Relaxed structures: La2Pd4Ge3As

One point defect at a time was put into La2Pd4Ge3As: As-on-Ge antisite (site 3 of 3); La vacancy (next to 8 Ge and 8 Pd). The perfect cell has 30 atoms. Its lattice was held, and the atoms relaxed.

A neutral As-on-Ge antisite (site 3 of 3) in La2Pd4Ge3As (P4mm), 30-atom cell, relaxed in r2SCAN:
{"group": "Cmm2", "cell": {"a": 6.17, "b": 18.51, "c": 10.23}, "sites": [["As", "2b", 0, 0.5, 0.1282], ["As", "2b", 0, 0.5, 0.8782], ["As", "4e", 0, 0.1672, 0.8895], ["Ge", "2a", 0, 0, 0.3837], ["Ge", "2a", 0, 0, 0.6277], ["Ge", "4e", 0, 0.1672, 0.1359], ["Ge", "4e", 0, 0.3326, 0.6263], ["Ge", "4e", 0, 0.3333, 0.3821], ["La", "2a", 0, 0, 0.0031], ["La", "2b", 0, 0.5, 0.5084], ["La", "4e", 0, 0.1663, 0.5062], ["La", "4e", 0, 0.3345, 0.0035], ["Pd", "4c", 0.25, 0.25, 0.2549], ["Pd", "4c", 0.25, 0.25, 0.7551], ["Pd", "8f", 0.2483, 0.0833, 0.2557], ["Pd", "8f", 0.2486, 0.0848, 0.7537]]}

A neutral As-on-Ge antisite (site 3 of 3) in La2Pd4Ge3As (P4mm), 30-atom cell, relaxed in PBEsol:
{"group": "Cmm2", "cell": {"a": 6.102, "b": 18.305, "c": 10.172}, "sites": [["As", "2b", 0, 0.5, 0.1276], ["As", "2b", 0, 0.5, 0.8779], ["As", "4e", 0, 0.1672, 0.8885], ["Ge", "2a", 0, 0, 0.3841], ["Ge", "2a", 0, 0, 0.6282], ["Ge", "4e", 0, 0.1669, 0.1348], ["Ge", "4e", 0, 0.3326, 0.6265], ["Ge", "4e", 0, 0.3334, 0.3821], ["La", "2a", 0, 0, 0.0031], ["La", "2b", 0, 0.5, 0.5079], ["La", "4e", 0, 0.1664, 0.506], ["La", "4e", 0, 0.3345, 0.0037], ["Pd", "4c", 0.25, 0.25, 0.2551], ["Pd", "4c", 0.25, 0.25, 0.7561], ["Pd", "8f", 0.2485, 0.0848, 0.7545], ["Pd", "8f", 0.2493, 0.0829, 0.2554]]}

A neutral La vacancy (next to 8 Ge and 8 Pd) in La2Pd4Ge3As (P4mm), 30-atom cell, relaxed in r2SCAN:
{"group": "Cmm2", "cell": {"a": 6.17, "b": 18.51, "c": 10.23}, "sites": [["As", "2b", 0, 0.5, 0.8874], ["As", "4e", 0, 0.1662, 0.8866], ["Ge", "2a", 0, 0, 0.3796], ["Ge", "2a", 0, 0, 0.6238], ["Ge", "2b", 0, 0.5, 0.1366], ["Ge", "4e", 0, 0.1668, 0.1357], ["Ge", "4e", 0, 0.3342, 0.3819], ["Ge", "4e", 0, 0.3351, 0.628], ["La", "2a", 0, 0, 0.0031], ["La", "4e", 0, 0.1665, 0.5074], ["La", "4e", 0, 0.3336, 0.0022], ["Pd", "4c", 0.25, 0.25, 0.256], ["Pd", "4c", 0.25, 0.25, 0.7538], ["Pd", "8f", 0.2455, 0.0827, 0.7524], ["Pd", "8f", 0.2483, 0.0838, 0.2558]]}

A neutral La vacancy (next to 8 Ge and 8 Pd) in La2Pd4Ge3As (P4mm), 30-atom cell, relaxed in PBEsol:
{"group": "Cmm2", "cell": {"a": 6.102, "b": 18.305, "c": 10.172}, "sites": [["As", "2b", 0, 0.5, 0.8861], ["As", "4e", 0, 0.1663, 0.886], ["Ge", "2a", 0, 0, 0.3799], ["Ge", "2a", 0, 0, 0.6244], ["Ge", "2b", 0, 0.5, 0.135], ["Ge", "4e", 0, 0.1669, 0.1341], ["Ge", "4e", 0, 0.3344, 0.3821], ["Ge", "4e", 0, 0.3352, 0.6284], ["La", "2a", 0, 0, 0.0029], ["La", "4e", 0, 0.167, 0.5071], ["La", "4e", 0, 0.3336, 0.0023], ["Pd", "4c", 0.25, 0.25, 0.2561], ["Pd", "4c", 0.25, 0.25, 0.7548], ["Pd", "8f", 0.2459, 0.0829, 0.7537], ["Pd", "8f", 0.2485, 0.0838, 0.2555]]}
